Relaxed structures: amorphous SiO2/HfO2 with an oxide layer of 50% Be and 50% Li

Each slab has the added oxide between SiO2 below and HfO2 above. Learned potentials melted, quenched and relaxed it. DFT then relaxed only its middle, for up to 12 steps.

A slab (Be4Hf24Li4O102Si24), relaxed in r2SCAN:
158
Lattice="10.5 0 0 0 10.5 0 0 0 27" pbc="T T F"
O 7.79 6.24 5.066
O 4.939 6.402 5.117
O 10.41 6.859 5.056
O 6.233 4.165 5.291
O 9.533 4.225 5.396
O 2.525 7.428 5.441
O 0.733 9.463 5.427
O 2.498 0.951 5.606
Si 6.339 5.727 5.621
Si 9.263 5.832 5.648
O 10.414 1.648 5.712
O 7.831 2.153 5.688
O 5.089 1.95 5.85
Si 0.988 7.881 5.776
Si 1.001 0.464 6.054
Si 9.294 2.764 6.122
Si 6.422 2.822 6.158
Si 3.802 6.824 6.233
Si 3.625 1.691 6.517
O 2.949 3.075 7.004
O 6.349 5.993 7.228
O 4.55 7.909 7.198
O 3.467 5.588 7.266
O 9.305 6.053 7.272
O 0.857 7.606 7.378
O 1.061 4.887 7.615
O 0.977 0.293 7.659
O 9.174 3.035 7.745
O 6.599 3.22 7.745
O 7.126 8.416 7.702
O 3.947 0.714 7.751
Si 2.572 4.368 7.878
Si 5.906 7.375 7.933
Si 0.24 6.236 8.008
O 9.079 9.995 8.391
O 6.504 0.295 8.496
Si 7.905 3.385 8.722
Si 7.565 9.588 8.721
Si 0.091 10.261 8.894
Si 4.921 0.453 9.026
O 2.779 4.34 9.493
O 7.99 4.745 9.473
O 5.861 7.334 9.517
O 0.022 6.537 9.579
O 0.909 9.078 9.595
O 7.952 2.131 9.794
O 4.321 9.691 9.93
O 4.823 1.694 10.059
O 2.483 6.951 10.129
O 10.306 0.838 10.194
Si 1.012 7.617 10.296
O 7.816 9.923 10.392
Si 8.446 0.926 10.715
Si 3.021 5.475 10.669
Be 8 4.961 10.917
O 4.607 5.602 10.878
Si 5.697 6.775 11.021
O 2.477 1.53 11.246
Si 4.128 1.699 11.54
O 7.116 6.154 11.496
Si 4.172 9.329 11.539
Si 0.893 1.354 11.564
O 0.493 7.853 11.801
O 5.168 8.083 11.861
O 0.173 2.669 12.035
O 2.256 5.181 12.049
O 8.456 1.333 12.236
O 8.688 4.423 12.203
O 2.72 8.989 12.209
O 4.588 0.245 12.289
Li 0.412 4.506 12.34
O 4.675 2.892 12.382
O 0.668 0.042 12.486
Be 9.155 2.827 12.711
Be 7.922 5.645 12.812
Si 1.161 9.005 12.762
Be 4.898 3.764 13.641
O 4.779 5.501 13.636
O 7.448 6.358 14.014
Li 8.816 0.729 14.132
Hf 2.633 5.383 14.119
O 0.733 4.598 14.19
O 0.56 8.662 14.202
Li 5.337 0.138 14.273
O 9.178 2.595 14.303
O 6.395 3.963 14.463
O 3.573 3.533 14.57
Si 6.141 5.621 14.553
O 2.963 7.248 14.712
O 6.207 1.252 15.489
Hf 10.373 3.463 15.589
O 5.003 9.449 15.826
O 8.923 10.128 15.931
O 5.888 6.314 16.007
Hf 7.178 2.864 16.102
O 8.79 4.643 16.11
Hf 0.024 8.869 16.11
O 1.938 9.966 16.08
O 2.212 5.014 16.201
Hf 3.35 8.39 16.262
Li 7.5 8.541 16.343
Hf 3.33 3.271 16.492
O 1.455 2.301 16.585
O 9.108 7.527 16.75
O 9.126 2.227 16.833
O 5.376 3.748 16.776
O 1.35 7.613 17.001
Hf 5.478 0.292 17.299
O 3.825 1.533 17.375
O 3.818 6.949 17.638
Hf 8.676 0.545 17.736
Hf 2.023 0.574 17.692
Hf 5.302 5.499 17.715
Hf 8.932 5.808 17.66
O 6.923 1.673 17.83
Hf 1.994 6.013 17.915
O 7.104 9.634 18.032
O 0.113 10.115 18.048
O 0.182 4.96 18.127
O 3.577 9.69 18.125
O 3.511 4.471 18.228
O 7.181 5.039 18.239
O 1.879 2.73 19.772
O 5.376 2.728 19.772
O 8.877 2.729 19.773
O 1.875 7.979 19.773
O 5.378 7.979 19.775
O 8.877 7.979 19.775
O 1.879 0.004 19.968
O 5.38 0.004 19.967
O 8.877 0.003 19.972
O 1.881 5.255 19.965
O 5.377 5.254 19.968
O 8.878 5.252 19.971
Hf 0.129 4.14 20.256
Hf 3.628 4.14 20.257
Hf 7.127 4.141 20.257
Hf 0.128 9.39 20.259
Hf 3.628 9.391 20.257
Hf 7.128 9.39 20.262
Hf 1.879 1.477 21.355
Hf 5.379 1.475 21.355
Hf 8.878 1.475 21.357
Hf 1.88 6.724 21.355
Hf 5.378 6.725 21.358
Hf 8.879 6.725 21.358
O 0.129 2.767 21.726
O 3.628 2.768 21.728
O 7.124 2.767 21.727
O 0.128 8.015 21.73
O 3.624 8.018 21.727
O 7.128 8.017 21.733
O 0.129 0.327 21.782
O 3.629 0.328 21.782
O 7.127 0.328 21.786
O 0.131 5.575 21.781
O 3.629 5.577 21.784
O 7.127 5.578 21.782

A slab (Be4Hf24Li4O102Si24), relaxed in r2SCAN:
158
Lattice="10.5 0 0 0 10.5 0 0 0 27" pbc="T T F"
O 7.074 5.351 5.038
O 8.519 3.264 5.109
O 4.987 6.878 5.198
O 9.658 9.838 5.229
O 0.181 1.954 5.377
O 0.359 4.674 5.39
O 10.15 7.222 5.401
O 5.812 2.971 5.476
O 3.707 4.437 5.513
O 2.232 6.563 5.468
O 7.643 7.976 5.478
Si 7.146 3.866 5.706
Si 6.57 6.749 5.688
Si 9.993 3.36 5.8
Si 3.713 6.039 5.861
Si 9.18 8.419 5.905
Si 0.029 0.477 6.029
Si 0.732 6.16 5.969
O 3.584 1.677 6.121
Si 4.358 3.107 6.21
O 1.559 10.446 6.237
Si 2.772 0.63 7.079
O 7.267 3.893 7.331
O 6.54 6.491 7.277
O 9.819 3.483 7.412
O 9.779 0.637 7.473
O 3.912 6.239 7.465
O 9.44 8.628 7.524
O 0.684 6.24 7.599
O 3.672 9.899 7.681
O 4.418 3.445 7.78
O 2.139 1.494 8.307
Si 8.556 4.02 8.286
Si 5.299 6.483 8.288
Si 9.726 9.904 8.55
O 8.817 5.601 8.609
Li 7.913 7.279 8.606
O 5.24 7.995 8.785
Si 10.402 5.941 8.966
Si 4.269 9.262 9.089
Si 4.936 3.81 9.324
O 5.69 5.283 9.255
O 0.614 10.055 9.349
O 8.441 9.946 9.539
Si 1.396 0.97 9.672
O 5.947 2.659 9.745
O 8.645 3.34 9.733
O 10.344 7.302 9.791
O 5.195 10.324 9.829
O 0.422 4.687 9.851
O 3.04 8.626 9.957
O 0.32 2.057 10.124
O 7.51 7.554 10.367
Si 10.104 3.426 10.515
O 3.915 4.212 10.559
Si 8.058 8.938 10.832
O 2.35 0.74 10.937
Hf 6.303 1.088 10.913
Si 10.3 7.388 11.44
Si 2.839 7.987 11.449
Li 7.474 6.049 11.487
O 3.88 6.752 11.562
O 9.521 8.837 11.641
Si 4.379 5.204 11.83
O 1.358 7.434 11.798
O 8.029 1.706 11.93
O 7.241 9.856 11.869
O 9.826 3.539 12.088
O 9.456 6.196 12.067
O 5.97 5.11 12.175
O 5.093 1.472 12.278
Si 2.187 0.187 12.47
Be 8.41 3.041 12.539
O 2.963 9.237 12.486
O 0.636 0.164 12.973
Hf 9.108 0.272 13.062
O 3.853 4.713 13.275
O 2.924 1.103 13.563
O 7.895 3.948 13.667
O 1.283 4.949 13.736
Si 4.549 1.261 13.81
Hf 9.934 5.058 13.837
Li 6.625 9.27 13.952
Hf 5.836 4.347 14.244
O 8.529 9.418 14.248
Be 2.666 4.802 14.271
O 5.237 10.425 14.407
O 8.683 1.595 14.589
O 4.898 2.604 14.583
O 9.6 6.752 14.715
Be 8.289 3.195 15.113
Li 1.476 10.395 15.22
O 5.815 5.958 15.306
O 9.656 3.925 15.642
O 3.03 4.782 15.745
O 6.936 3.562 15.946
Hf 8.88 8.005 15.947
O 3.133 0.14 16.107
O 7.049 9.168 16.086
O 10.179 9.898 16.128
Hf 8.178 0.416 16.241
Hf 5.067 9.88 16.471
O 6.387 1.058 16.836
O 4.773 8.015 17.02
O 7.914 6.856 17.146
Hf 5.971 6.536 17.194
O 8.648 2.051 17.401
Hf 2.981 4.337 17.543
O 4.268 2.707 17.619
O 1.511 2.785 17.585
Hf 9.962 3.546 17.593
O 10.429 7.91 17.552
Hf 2.91 1.183 17.749
Hf 6.614 2.862 17.755
Si 10.333 9.555 17.757
O 4.867 5.095 18.141
O 0.927 5.286 18.124
O 8.776 9.993 18.093
O 1.18 10.32 18.214
O 4.514 0.005 18.273
O 8.225 4.368 18.267
Be 0.084 6.609 18.36
O 3.005 1.224 19.837
O 6.51 1.221 19.837
O 10.007 1.224 19.84
O 3.004 6.475 19.839
O 6.509 6.471 19.834
O 10.01 6.472 19.834
O 3.008 3.945 20.033
O 6.508 3.944 20.027
O 10.008 3.944 20.036
O 3.007 9.197 20.036
O 6.509 9.193 20.03
O 10.007 9.195 20.031
Hf 1.258 5.06 20.322
Hf 4.758 5.059 20.318
Hf 8.258 5.058 20.317
Hf 1.256 10.311 20.323
Hf 4.758 10.309 20.319
Hf 8.258 10.31 20.321
Hf 3.008 2.473 21.422
Hf 6.507 2.473 21.42
Hf 10.007 2.473 21.426
Hf 3.006 7.723 21.424
Hf 6.508 7.721 21.42
Hf 10.007 7.722 21.42
O 1.257 1.178 21.797
O 4.757 1.176 21.791
O 8.258 1.178 21.796
O 1.258 3.621 21.85
O 4.759 3.618 21.845
O 8.254 3.621 21.847
O 1.255 6.428 21.797
O 4.76 6.425 21.792
O 8.259 6.427 21.79
O 1.255 8.87 21.848
O 4.758 8.868 21.846
O 8.256 8.869 21.847

A slab (Be4Hf24Li4O102Si24), relaxed in r2SCAN:
158
Lattice="10.5 0 0 0 10.5 0 0 0 27" pbc="T T F"
O 1.726 0.815 5.022
O 8.563 4.352 5.076
O 9.904 9.843 5.143
O 4.494 1.259 5.221
O 8.873 7.211 5.155
O 7.326 1.817 5.346
O 9.898 2.016 5.38
O 2.766 3.223 5.403
O 5.592 3.574 5.627
Si 0.227 0.651 5.684
Si 2.967 1.622 5.714
Si 8.208 5.837 5.731
O 6.58 5.995 5.684
Si 8.563 2.838 5.761
Si 5.797 2.002 5.889
O 1.761 5.754 5.908
Si 9.53 8.482 5.971
Si 2.728 4.519 6.357
Si 5.654 4.928 6.492
O 0.451 7.987 6.525
O 4.114 5.325 6.618
Si 1.43 6.865 7.059
O 8.553 8.902 7.184
O 0.432 0.506 7.3
O 2.876 1.287 7.308
O 8.64 5.703 7.302
O 8.455 3.114 7.375
O 5.712 1.647 7.46
O 2.737 7.598 7.689
O 2.188 3.916 7.772
O 6.353 4.644 7.939
Si 7.969 4.474 8.149
Si 1.719 0.686 8.283
O 0.811 6.047 8.311
O 6.681 10.021 8.602
Si 5.699 0.751 8.743
Si 8.082 9.222 8.681
O 2.439 9.905 8.877
Si 1.794 4.902 9.021
Si 2.281 8.341 9.132
O 1.331 1.624 9.543
O 8.464 7.853 9.487
O 3.19 5.502 9.553
O 0.693 8.246 9.616
O 8.931 10.334 9.579
O 8.23 4.205 9.697
O 4.864 1.042 9.96
O 0.908 4.261 10.182
O 5.605 6.72 10.231
O 3.279 7.955 10.304
Si 9.867 7.659 10.355
Si 4.051 6.505 10.548
O 9.977 6.229 10.962
Si 1.299 1.545 11.157
Si 9.268 10.284 11.158
Si 7.95 3.882 11.301
Be 6.625 6.381 11.296
Li 4.418 0.319 11.518
O 0.007 0.662 11.546
O 7.43 2.336 11.556
Si 0.243 4.877 11.57
O 9.591 8.728 11.627
O 2.744 1.082 11.801
O 6.835 4.916 11.8
O 9.419 4.012 11.982
O 3.848 6.052 12.042
O 1.211 2.779 12.222
O 7.975 10.369 12.175
O 7.408 7.385 12.271
O 1.301 5.427 12.626
Si 7.052 1.251 12.746
Be 8.109 8.734 12.702
O 3.607 3.657 12.783
O 5.581 0.703 12.891
Si 2.693 2.388 12.928
Li 5.175 4.859 12.927
Be 2.885 5.129 12.889
Li 1.864 7.028 13.814
Si 7.217 6.946 13.894
O 5.667 6.673 14.04
O 7.763 1.698 14.119
Li 4.366 10.418 14.188
O 2.678 1.667 14.34
O 3.386 8.462 14.341
O 7.928 8.458 14.305
O 3.171 5.715 14.382
O 8.146 5.756 14.481
Be 4.204 7.024 14.499
O 6.552 0.017 16.075
O 3.966 0.134 16.092
Hf 7.689 1.806 16.096
O 6.57 3.581 16.076
O 1.447 3.659 16.128
O 1.559 7.087 16.099
O 3.93 3.472 16.15
O 4.186 7.011 16.177
Hf 2.932 8.807 16.234
O 1.465 10.399 16.151
Hf 2.701 1.804 16.336
Hf 2.91 5.247 16.301
Hf 7.91 5.104 16.363
O 7.061 7.086 16.431
Hf 7.87 9.007 16.393
O 9.06 3.224 16.634
O 9.041 0.371 16.668
O 9.614 8.537 17.285
O 9.611 5.546 17.367
Hf 0.222 3.716 17.629
Hf 0.232 10.371 17.634
Hf 5.275 0.094 17.702
Hf 5.284 3.508 17.696
Hf 5.463 7.034 17.715
Hf 0.408 7.054 17.692
O 4.276 5.29 17.908
O 4.284 8.801 17.856
O 1.159 1.795 17.999
O 4.082 1.785 17.987
O 6.712 1.796 18.064
O 6.797 5.219 18.15
O 1.555 5.305 18.154
O 1.532 8.788 18.19
O 6.814 8.921 18.16
O 0.337 0.049 19.807
O 5.586 0.05 19.813
O 0.34 3.549 19.806
O 5.59 3.549 19.812
O 0.338 7.051 19.808
O 5.587 7.052 19.813
O 2.865 0.051 20.007
O 8.114 0.051 20.01
O 2.869 3.55 20.006
O 8.117 3.551 20.01
O 2.866 7.05 20.007
O 8.115 7.053 20.011
Hf 1.754 1.801 20.29
Hf 7.004 1.801 20.298
Hf 1.756 5.299 20.291
Hf 7.005 5.301 20.297
Hf 1.753 8.8 20.291
Hf 7.002 8.802 20.3
Hf 4.337 0.05 21.397
Hf 9.591 0.05 21.394
Hf 4.34 3.549 21.397
Hf 9.592 3.55 21.394
Hf 4.338 7.049 21.397
Hf 9.591 7.051 21.394
O 0.386 1.801 21.762
O 3.193 1.801 21.82
O 5.634 1.8 21.77
O 8.445 1.801 21.823
O 0.386 5.298 21.762
O 3.194 5.3 21.821
O 5.635 5.3 21.767
O 8.447 5.303 21.822
O 0.386 8.801 21.765
O 3.193 8.8 21.819
O 5.634 8.8 21.772
O 8.446 8.802 21.823

A slab (Be4Hf24Li4O102Si24), relaxed in r2SCAN:
158
Lattice="10.5 0 0 0 10.5 0 0 0 28" pbc="T T F"
O 9.453 1.031 5.495
O 2.692 1.472 5.508
O 0.976 9.902 5.487
O 3.265 4.152 5.73
O 9.105 8.671 5.694
O 3.424 9.337 5.681
O 4.354 6.725 5.753
O 8.498 3.562 5.877
Si 9.963 10.041 6.007
O 0.69 3.065 6.126
Si 2.359 10.477 6.102
O 5.934 4.643 6.165
O 8.193 6.123 6.221
Si 9.647 2.476 6.29
Si 2.338 2.895 6.258
Si 4.397 5.188 6.368
Si 4.208 8.184 6.5
Si 7.524 4.675 6.605
Si 8.807 7.499 6.827
O 5.645 8.907 6.779
O 9.979 10.101 7.629
O 2.252 0.192 7.735
O 10.143 7.243 7.69
O 2.799 2.696 7.814
O 9.347 2.107 7.853
O 3.961 5.355 7.937
O 3.351 7.867 7.854
O 7.769 8.031 7.934
O 7.481 0.161 7.981
Si 6.704 9.219 7.964
O 7.533 4.379 8.192
Si 9.003 0.622 8.411
Si 2.952 1.328 8.679
Si 3.072 6.487 8.689
O 1.5 6.109 8.822
O 4.458 0.77 8.943
Si 10.482 6.549 9.111
O 5.992 9.118 9.389
O 9.613 5.2 9.465
Si 8.13 4.557 9.7
O 9.588 0.563 9.912
O 1.9 1.375 9.929
Si 5.204 10.365 10.08
O 3.63 6.906 10.179
O 10.233 7.691 10.195
O 7.998 3.061 10.35
Li 8.475 8.101 10.601
Si 0.577 0.738 10.693
O 6.338 0.817 10.686
O 7.362 5.645 10.68
O 4.231 9.511 11.056
Si 7.12 2.09 11.346
O 0.932 9.822 11.305
Si 4.196 7.885 11.351
Be 0.484 8.384 11.382
O 5.712 7.419 11.715
O 0.195 1.863 11.823
O 6.021 2.932 12.087
Si 6.926 6.402 12.082
O 8.111 1.238 12.369
O 8.186 7.388 12.52
O 0.354 7.562 12.643
O 3.212 7.778 12.637
Si 9.51 1.911 12.947
Be 5.977 3.914 13.185
O 6.454 5.402 13.242
O 9.035 3.373 13.348
O 2.253 5.384 13.28
O 2.876 2.72 13.501
Si 9.56 7.273 13.531
Li 6.805 0.518 13.803
Si 2.737 6.835 13.846
Li 1.512 1.447 13.98
O 10.162 0.95 14.11
Si 2.166 4.013 14.142
Be 9.851 4.391 14.117
O 9.559 5.861 14.25
O 5.341 3.622 14.53
O 0.662 3.7 14.685
O 9.682 8.479 14.709
O 4.006 6.532 14.844
O 5.29 0.564 14.912
Hf 4.138 2.1 15.139
O 1.755 7.365 15.08
O 7.806 0.411 15.353
Hf 5.766 5.418 15.465
Be 0.5 8.164 15.507
O 2.876 4.189 15.633
O 6.957 6.968 15.742
Hf 9.626 0.025 15.778
O 2.3 1.575 15.829
O 6.997 4.263 16.552
Hf 2.866 6.244 16.675
Hf 6.373 0.432 16.77
O 0.409 9.064 16.773
O 10.25 1.699 16.944
Hf 1.465 3.068 16.87
O 5.037 1.952 17.018
O 4.651 5.546 17.111
O 5.554 9.109 17.065
O 1.034 5.262 17.178
Hf 7.136 7.795 17.446
O 8.336 9.514 17.479
O 7.653 1.885 17.768
Si 7.199 3.475 17.901
O 3.159 7.702 17.908
O 8.881 6.976 18.141
O 2.923 3.127 18.161
O 8.629 3.993 18.536
Hf 10.034 8.782 18.54
O 3.265 0.13 18.616
Hf 10.17 5.45 18.614
Hf 4.371 9.002 18.747
Hf 9.511 1.975 18.803
Hf 4.19 1.821 18.858
Li 5.141 5.442 18.876
O 5.834 0.229 19.031
O 0.465 3.447 18.968
O 6.003 3.595 19.012
O 5.963 7.305 19.015
O 10.412 0.17 19.149
O 0.675 7.175 19.099
O 2.483 8.908 20.649
O 2.485 1.909 20.654
O 7.736 1.909 20.655
O 2.485 5.403 20.652
O 7.734 5.405 20.657
O 7.732 8.906 20.654
O 5.207 1.904 20.843
O 10.457 1.912 20.85
O 5.206 5.401 20.848
O 10.455 5.407 20.848
O 5.205 8.902 20.846
O 10.455 8.908 20.85
Hf 1.071 0.159 21.136
Hf 6.322 0.154 21.136
Hf 1.075 3.659 21.138
Hf 6.325 3.653 21.136
Hf 1.069 7.157 21.133
Hf 6.32 7.153 21.137
Hf 3.739 1.903 22.237
Hf 8.988 1.908 22.241
Hf 3.736 5.401 22.238
Hf 8.987 5.405 22.241
Hf 3.734 8.902 22.235
Hf 8.984 8.906 22.24
O 2.441 0.154 22.609
O 7.691 0.157 22.612
O 2.444 3.657 22.613
O 7.693 3.657 22.613
O 2.44 7.158 22.605
O 7.689 7.159 22.612
O 4.883 0.153 22.659
O 10.132 0.158 22.661
O 4.886 3.65 22.662
O 10.136 3.659 22.666
O 4.881 7.151 22.661
O 10.132 7.155 22.662

A slab (Be4Hf24Li4O102Si24), relaxed in r2SCAN:
158
Lattice="10.5 0 0 0 10.5 0 0 0 28" pbc="T T F"
O 9.097 1.572 5.496
O 8.231 4.339 5.584
O 7.171 6.848 5.586
O 8.261 9.441 5.641
O 0.413 10.182 5.885
Si 9.341 0.075 6.147
O 3.192 10.084 6.237
Si 8.939 3.014 6.288
O 5.529 4.785 6.256
Si 7.1 5.345 6.266
Si 7.196 8.347 6.274
O 5.653 8.899 6.292
O 5.599 0.946 6.47
O 2.897 3.779 6.709
O 10.487 3.394 6.799
Si 4.717 10.113 6.857
Si 1.708 10.411 6.869
O 1.726 1.472 7.307
O 7.702 2.66 7.311
Si 4.393 4.19 7.315
Si 1.526 3.075 7.373
Si 6.295 1.896 7.608
O 9.164 0.213 7.765
O 7.541 5.536 7.826
O 7.702 8.119 7.803
O 5.116 2.912 8.011
O 1.435 9.415 8.125
O 4.138 5.215 8.547
O 4.487 10.1 8.466
O 6.744 0.899 8.8
Si 7.386 6.855 8.77
O 1.603 3.578 8.906
Si 8.28 0.438 9.085
O 5.848 6.997 9.269
O 8.955 1.82 9.617
Si 1.306 9.143 9.72
Si 4.891 5.822 9.849
Li 10.412 6.147 9.815
O 8.488 6.889 10.019
Si 4.222 10.078 10.044
O 0.889 7.664 10.119
O 8.006 9.735 10.156
O 0.295 10.286 10.35
O 2.768 9.485 10.386
Si 1.3 3.411 10.485
O 10.227 3.881 10.629
O 4.489 1.021 10.731
O 5.764 4.75 10.679
O 5.353 9.115 10.677
Si 9.015 2.777 10.918
O 3.803 6.418 10.882
O 1.502 1.932 11.092
O 7.684 3.476 11.341
O 2.271 4.387 11.275
Si 6.811 9.454 11.251
Si 0.394 0.847 11.581
Si 8.612 7.364 11.639
Li 1.56 7.551 11.907
O 9.574 1.706 11.998
Si 3.246 5.416 12.047
O 7.19 8.056 12.024
Si 6.258 3.994 12.073
O 6.661 0.255 12.194
Si 5.186 1.07 12.219
O 9.63 8.517 12.17
O 9.002 5.995 12.374
O 5.615 2.574 12.518
O 4.459 4.709 12.84
O 0.638 0.077 12.964
O 2.354 6.249 13.064
O 4.254 0.296 13.242
O 6.962 4.748 13.368
Si 10.408 9.21 13.433
O 1.17 8.277 13.661
Si 8.474 5.252 13.767
Be 4.604 9.695 14.19
O 9.545 4.161 14.308
Be 4.194 4.495 14.361
Li 7.359 0.39 14.769
Li 7.092 7.965 14.801
O 9.474 9.396 14.755
O 8.338 6.434 14.874
Hf 2.233 7.205 14.891
O 5.966 9.582 14.938
O 4.118 3.2 15.116
O 3.629 8.781 15.076
Be 0.212 4.596 15.239
O 3.945 5.862 15.161
O 0.494 6.097 15.447
Be 9.508 6.536 15.91
O 8.274 1.193 16.336
O 0.898 3.687 16.333
O 1.2 8.312 16.455
O 6.176 4.222 16.649
O 6.256 7.647 16.621
Hf 4.861 9.269 16.687
Hf 9.995 9.437 16.728
O 0.471 0.744 16.762
Hf 5.027 5.929 16.827
O 5.471 0.807 16.859
Hf 4.697 2.719 16.855
Hf 9.74 2.505 16.992
O 9.13 7.494 17.107
O 8.98 4.415 17.159
O 3.793 7.403 17.479
O 3.773 4.628 17.712
O 3.016 2.273 17.846
O 3.178 9.814 17.858
Hf 7.185 0.817 18.076
Hf 1.872 4.154 18.064
O 8.488 9.697 18.095
Hf 1.861 0.726 18.222
Hf 2.034 7.903 18.222
Hf 7.464 7.887 18.217
Hf 7.398 4.125 18.253
O 8.495 2.347 18.573
O 1.194 6.031 18.588
O 6.431 6.011 18.643
O 6.044 9.415 18.604
O 0.635 2.554 18.694
O 5.992 2.565 18.681
O 0.689 9.454 18.717
O 1.985 0.753 20.331
O 7.237 0.761 20.338
O 1.987 4.257 20.332
O 7.238 4.251 20.338
O 1.987 7.755 20.336
O 7.237 7.755 20.337
O 4.709 0.756 20.527
O 9.958 0.755 20.527
O 4.71 4.254 20.53
O 9.96 4.256 20.529
O 4.71 7.755 20.531
O 9.958 7.756 20.53
Hf 0.574 2.506 20.813
Hf 5.827 2.505 20.823
Hf 0.575 6.006 20.819
Hf 5.824 6.004 20.82
Hf 0.575 9.506 20.817
Hf 5.824 9.507 20.818
Hf 3.238 0.754 21.916
Hf 8.49 0.755 21.921
Hf 3.237 4.253 21.919
Hf 8.49 4.254 21.922
Hf 3.239 7.754 21.92
Hf 8.489 7.755 21.921
O 1.944 2.506 22.286
O 4.385 2.503 22.345
O 7.195 2.508 22.301
O 9.638 2.504 22.342
O 1.944 6.006 22.294
O 4.385 6.004 22.345
O 7.195 6.006 22.293
O 9.636 6.005 22.345
O 1.944 9.509 22.291
O 4.385 9.505 22.342
O 7.194 9.509 22.291
O 9.636 9.505 22.345

A slab (Be4Hf24Li4O102Si24), relaxed in r2SCAN:
158
Lattice="10.5 0 0 0 10.5 0 0 0 28" pbc="T T F"
O 8.393 4.509 5.441
O 8.244 7.063 5.431
O 7.973 9.884 5.516
O 0.347 5.81 5.652
O 7.394 2.097 5.784
O 5.726 4.216 5.916
O 3.001 4.612 5.945
Si 9.213 5.822 5.968
O 9.852 1.128 6.12
Si 7.237 3.66 6.22
Si 8.248 0.815 6.292
Si 8.273 8.459 6.273
O 0.649 3.451 6.363
Si 1.443 4.853 6.456
O 4.195 2.248 6.553
Si 4.308 3.884 6.64
O 9.821 8.393 6.709
Si 0.405 1.994 7
O 1.873 1.411 7.25
O 1.326 9.439 7.519
Si 3.43 1.327 7.64
O 9.158 5.789 7.595
O 7.431 8.527 7.688
O 3.8 10.243 7.745
O 7.784 0.582 7.846
O 7.485 3.846 7.833
O 1.698 5.361 7.986
Si 0.031 8.687 8.112
O 4.382 4.26 8.243
O 3.086 7.684 8.307
O 10.147 2.132 8.395
Si 2.68 9.255 8.367
Si 8.338 4.94 8.691
Si 7.905 9.722 8.727
Si 1.965 6.646 8.925
O 0.535 7.417 8.982
O 3.798 1.893 9.112
O 9.495 9.501 9.056
Si 4.304 3.342 9.587
O 7.503 6.157 9.557
Si 9.57 2.558 9.834
O 9.274 4.178 9.772
O 2.275 9.524 9.924
O 7.172 9.104 10.044
O 8.124 1.866 10.112
O 5.789 3.311 10.224
O 2.691 6.267 10.296
Si 7.19 7.456 10.539
O 3.111 3.763 10.589
O 0.1 2.253 11.038
Si 6.896 2.454 11.05
Si 2.793 5.104 11.43
O 5.798 7.365 11.364
Si 2.289 9.366 11.542
O 6.135 1.117 11.561
O 8.446 7.605 11.575
Li 8.359 9.725 11.858
O 1.719 0.326 12.02
O 3.82 9.127 11.97
O 1.32 5.322 12.131
O 7.587 3.311 12.206
O 1.415 8.109 12.156
Si 0.446 1.312 12.343
Li 9.199 4.412 12.55
O 3.877 5.206 12.572
Si 5.074 8.249 12.568
O 9.639 0.47 12.723
O 6.155 9.446 12.95
Si 1.144 6.714 13.009
Si 5.989 0.558 13.077
Si 8.696 7.449 13.195
O 10.072 6.611 13.369
O 0.955 2.27 13.581
Be 7.588 2.87 13.735
O 7.585 6.413 13.727
O 4.638 1.039 13.817
O 4.571 7.434 13.833
O 8.743 8.889 13.825
O 7.137 1.284 13.983
Be 9.28 10.287 14.089
O 2.034 6.595 14.348
O 8.894 3.718 14.351
Hf 2.687 1.514 14.599
Hf 3.897 5.456 14.578
O 6.467 3.578 14.696
Li 3.081 8.453 14.653
O 2.022 10.114 14.658
O 3.715 3.373 14.854
Hf 7.491 5.204 15.228
O 9.649 0.34 15.487
Hf 5.571 2.039 15.618
Hf 10.427 3.04 15.559
O 5.575 5.723 15.742
O 0.352 4.807 16.149
O 3.931 0.998 16.217
O 1.404 1.697 16.17
O 3.012 5.46 16.47
O 10.479 8.178 16.53
O 2.582 8.266 16.463
Hf 1.178 9.883 16.474
O 6.699 0.73 16.607
O 7.737 6.399 16.822
O 5.594 8.386 16.782
Hf 1.307 6.563 16.872
Be 5.975 6.835 16.907
O 9.119 2.72 17.021
Hf 8.677 0.742 17.15
Be 6.298 9.733 17.385
O 5.23 2.984 17.566
O 7.872 9.448 17.814
Hf 4.018 4.56 17.933
Hf 8.897 7.688 17.884
O 10.377 0.025 18.045
Li 9.562 4.518 18.047
Hf 3.952 8.359 18.012
Hf 3.582 1.279 18.147
O 5.131 6.429 18.238
O 2.442 10.131 18.172
O 10.365 6.257 18.337
O 2.721 3.049 18.43
O 5.155 10.123 18.511
O 2.333 6.957 18.652
O 7.678 7.253 19.459
O 9.946 8.371 19.634
O 9.476 4.16 19.849
O 4.305 4.721 19.94
O 6.936 1.34 20.049
Hf 0.23 10.251 20.014
O 4.322 1.342 20.1
O 9.643 1.444 20.078
O 6.833 4.787 20.059
O 4.372 8.191 20.064
O 1.551 4.814 20.283
Hf 0.881 6.81 20.266
Hf 5.812 3.068 20.436
Hf 0.48 3.012 20.543
Hf 5.918 6.601 20.466
O 1.623 1.155 20.607
O 1.644 8.759 20.813
Hf 5.719 10.281 20.778
Hf 8.494 8.023 21.137
O 6.518 8.549 21.267
Hf 8.405 4.715 21.461
O 9.797 6.447 21.473
Hf 8.273 1.401 21.614
Hf 3.099 4.817 21.585
O 9.233 9.922 21.576
Hf 3.198 1.537 21.746
Hf 3.339 8.164 21.722
O 7.166 3.154 21.944
O 4.445 3.138 21.976
O 4.524 6.429 21.985
O 7.367 6.389 21.963
O 2.069 6.572 22.027
O 1.968 3.147 22.148
O 9.641 3.071 22.095
O 3.9 10.118 22.171
O 6.656 0.458 22.353
